Relaxed structures: Pnma TiSi(001) on F-43m ThNiSn(110)

4 cells of TiSi(001) on 3 of ThNiSn(110), with [100] along [001]; the film is strained by +0.7% and −4.3% in the plane and +1.2% along its normal. The learned potential PET-MAD placed the film on the substrate, for up to three pairs of terminations. DFT then relaxed up to 6 Å on each side of the interface, with the rest of the substrate held and the rest of the film rigid, and the same atoms of each slab alone.

The interface (30 Ni, 40 Si, 30 Sn, 30 Th and 40 Ti atoms), relaxed in r2SCAN+rVV10:
170
Lattice="0 6.5422 0 -13.8782 0 0 0 0 48" pbc="T T F"
Sn -11.571 0.121 6.907
Sn -6.945 0.121 6.907
Sn -2.319 0.121 6.907
Th -11.571 3.347 7.021
Th -6.945 3.347 7.021
Th -2.319 3.347 7.021
Ni -9.257 1.612 7.163
Ni -4.631 1.612 7.163
Ni -0.005 1.612 7.163
Th -9.255 0.032 9.237
Th -4.629 0.032 9.237
Th -0.003 0.032 9.237
Sn -9.252 3.307 9.275
Sn -4.626 3.307 9.275
Sn 0 3.307 9.275
Ni -11.569 4.886 9.26
Ni -6.943 4.886 9.26
Ni -2.317 4.886 9.26
Sn -11.565 0 11.583
Sn -6.939 0 11.583
Sn -2.313 0 11.583
Ni -9.252 1.636 11.583
Ni -4.626 1.636 11.583
Ni 0 1.636 11.583
Th -11.565 3.271 11.583
Th -6.939 3.271 11.583
Th -2.313 3.271 11.583
Th -9.252 0 13.896
Th -4.626 0 13.896
Th 0 0 13.896
Sn -9.252 3.271 13.896
Sn -4.626 3.271 13.896
Sn 0 3.271 13.896
Ni -11.565 4.907 13.896
Ni -6.939 4.907 13.896
Ni -2.313 4.907 13.896
Sn -11.565 0 16.209
Sn -6.939 0 16.209
Sn -2.313 0 16.209
Ni -9.252 1.636 16.209
Ni -4.626 1.636 16.209
Ni 0 1.636 16.209
Th -11.565 3.271 16.209
Th -6.939 3.271 16.209
Th -2.313 3.271 16.209
Th -9.252 0 18.522
Th -4.626 0 18.522
Th 0 0 18.522
Sn -9.252 3.271 18.522
Sn -4.626 3.271 18.522
Sn 0 3.271 18.522
Ni -11.565 4.907 18.522
Ni -6.939 4.907 18.522
Ni -2.313 4.907 18.522
Sn -11.565 0 20.835
Sn -6.939 0 20.835
Sn -2.313 0 20.835
Ni -9.252 1.636 20.835
Ni -4.626 1.636 20.835
Ni 0 1.636 20.835
Th -11.565 3.271 20.835
Th -6.939 3.271 20.835
Th -2.313 3.271 20.835
Th -9.252 0 23.148
Th -4.626 0 23.148
Th 0 0 23.148
Sn -9.252 3.271 23.148
Sn -4.626 3.271 23.148
Sn 0 3.271 23.148
Ni -11.565 4.907 23.148
Ni -6.939 4.907 23.148
Ni -2.313 4.907 23.148
Th -11.531 3.249 25.354
Th -6.972 3.249 25.354
Sn -11.548 0.002 25.466
Sn -6.955 0.002 25.466
Ni -13.875 1.609 25.49
Ni -9.252 1.615 25.453
Ni -4.629 1.609 25.491
Th -2.313 3.22 25.492
Sn -2.312 6.497 25.596
Ni -11.471 4.878 27.528
Ni -7.031 4.878 27.528
Sn -13.673 3.367 27.617
Sn -9.251 3.367 27.596
Sn -4.831 3.366 27.617
Ni -2.309 4.867 27.777
Th -9.251 0.017 27.897
Th -13.739 0.02 27.967
Th -4.763 0.019 27.967
Ti -11.107 3.92 29.828
Ti -7.393 3.92 29.828
Si -2.312 6.004 29.764
Si -2.311 1.862 29.878
Si -12.857 2.068 29.978
Si -9.25 2.131 29.98
Si -5.643 2.068 29.978
Ti -3.807 3.876 30.108
Ti -0.815 3.877 30.108
Si -9.25 5.42 30.87
Si -12.82 5.412 30.97
Si -5.68 5.412 30.97
Ti -11.038 0.73 31.105
Ti -7.462 0.729 31.105
Ti -3.999 0.685 31.302
Ti -0.623 0.685 31.302
Ti -2.311 2.887 32.398
Ti -12.78 3.026 32.401
Ti -9.25 3.015 32.374
Ti -5.72 3.026 32.401
Si -11 4.842 32.413
Si -7.5 4.842 32.413
Si -3.898 4.861 32.475
Si -0.723 4.861 32.475
Si -10.994 1.568 33.538
Si -7.506 1.568 33.538
Si -4.056 1.562 33.627
Si -0.566 1.562 33.627
Ti -9.25 6.255 33.626
Ti -12.732 6.233 33.658
Ti -5.768 6.233 33.658
Ti -2.311 6.296 33.767
Ti -10.987 4.006 34.892
Ti -7.513 4.006 34.892
Ti -4.052 3.991 34.937
Ti -0.569 3.991 34.937
Si -12.719 2.156 35.042
Si -9.25 2.156 35.042
Si -5.78 2.156 35.042
Si -2.311 2.156 35.042
Si -12.719 5.427 36.091
Si -9.25 5.427 36.091
Si -5.78 5.427 36.091
Si -2.311 5.427 36.091
Ti -10.985 0.719 36.197
Ti -7.515 0.719 36.197
Ti -4.046 0.719 36.197
Ti -0.576 0.719 36.197
Ti -12.719 3.006 37.461
Ti -9.25 3.006 37.461
Ti -5.78 3.006 37.461
Ti -2.311 3.006 37.461
Si -10.985 4.832 37.532
Si -7.515 4.832 37.532
Si -4.045 4.832 37.532
Si -0.576 4.832 37.532
Si -10.985 1.577 38.623
Si -7.516 1.577 38.623
Si -4.046 1.577 38.623
Si -0.577 1.577 38.623
Ti -12.72 6.277 38.678
Ti -9.251 6.277 38.678
Ti -5.781 6.277 38.678
Ti -2.312 6.277 38.678
Ti -10.986 3.999 39.917
Ti -7.517 3.999 39.917
Ti -4.047 3.999 39.917
Ti -0.578 3.999 39.917
Si -12.721 2.167 40.217
Si -9.251 2.167 40.217
Si -5.782 2.167 40.217
Si -2.312 2.167 40.217
Ti -10.986 0.51 41.035
Ti -7.516 0.51 41.035
Ti -4.047 0.51 41.035
Ti -0.577 0.51 41.035
Si -12.72 5.323 41.139
Si -9.251 5.323 41.139
Si -5.781 5.323 41.139
Si -2.312 5.323 41.139

The strained slab of Pnma TiSi(001) alone (40 Si and 40 Ti atoms), relaxed in r2SCAN+rVV10:
80
Lattice="0 6.5422 0 -13.8782 0 0 0 0 25.6" pbc="T T F"
Si -12.717 1.993 7.16
Si -9.247 1.993 7.16
Si -5.778 1.993 7.16
Si -2.308 1.993 7.16
Ti -10.982 3.723 7.296
Ti -7.513 3.723 7.296
Ti -4.043 3.723 7.296
Ti -0.574 3.723 7.296
Si -12.717 5.378 8.123
Si -9.247 5.378 8.123
Si -5.778 5.378 8.123
Si -2.308 5.378 8.123
Ti -10.982 0.714 8.452
Ti -7.513 0.714 8.452
Ti -4.043 0.714 8.452
Ti -0.574 0.714 8.452
Ti -12.717 2.967 9.652
Ti -9.247 2.967 9.652
Ti -5.778 2.967 9.652
Ti -2.308 2.967 9.652
Si -10.982 4.809 9.716
Si -7.513 4.809 9.716
Si -4.043 4.809 9.716
Si -0.574 4.809 9.716
Si -10.982 1.535 10.834
Si -7.513 1.534 10.834
Si -4.043 1.534 10.834
Si -0.574 1.534 10.834
Ti -12.717 6.232 10.877
Ti -9.247 6.232 10.877
Ti -5.778 6.232 10.877
Ti -2.308 6.232 10.877
Ti -10.982 3.964 12.16
Ti -7.513 3.964 12.16
Ti -4.043 3.964 12.16
Ti -0.574 3.964 12.16
Si -12.717 2.131 12.276
Si -9.247 2.131 12.276
Si -5.778 2.131 12.276
Si -2.308 2.131 12.276
Si -12.717 5.402 13.324
Si -9.247 5.402 13.324
Si -5.778 5.402 13.324
Si -2.308 5.402 13.324
Ti -10.982 0.694 13.43
Ti -7.513 0.694 13.43
Ti -4.043 0.694 13.43
Ti -0.574 0.694 13.43
Ti -12.717 2.981 14.694
Ti -9.247 2.981 14.694
Ti -5.778 2.981 14.694
Ti -2.308 2.981 14.694
Si -10.982 4.807 14.765
Si -7.512 4.807 14.765
Si -4.043 4.807 14.765
Si -0.573 4.807 14.765
Si -10.983 1.553 15.856
Si -7.513 1.553 15.856
Si -4.044 1.553 15.856
Si -0.574 1.553 15.856
Ti -12.718 6.252 15.911
Ti -9.248 6.252 15.911
Ti -5.779 6.252 15.911
Ti -2.309 6.252 15.911
Ti -10.984 3.974 17.151
Ti -7.514 3.974 17.151
Ti -4.045 3.974 17.151
Ti -0.575 3.974 17.151
Si -12.718 2.143 17.45
Si -9.249 2.143 17.45
Si -5.779 2.143 17.45
Si -2.31 2.143 17.45
Ti -10.984 0.485 18.268
Ti -7.514 0.485 18.268
Ti -4.045 0.485 18.268
Ti -0.575 0.485 18.268
Si -12.718 5.298 18.372
Si -9.248 5.298 18.372
Si -5.779 5.298 18.372
Si -2.309 5.298 18.372
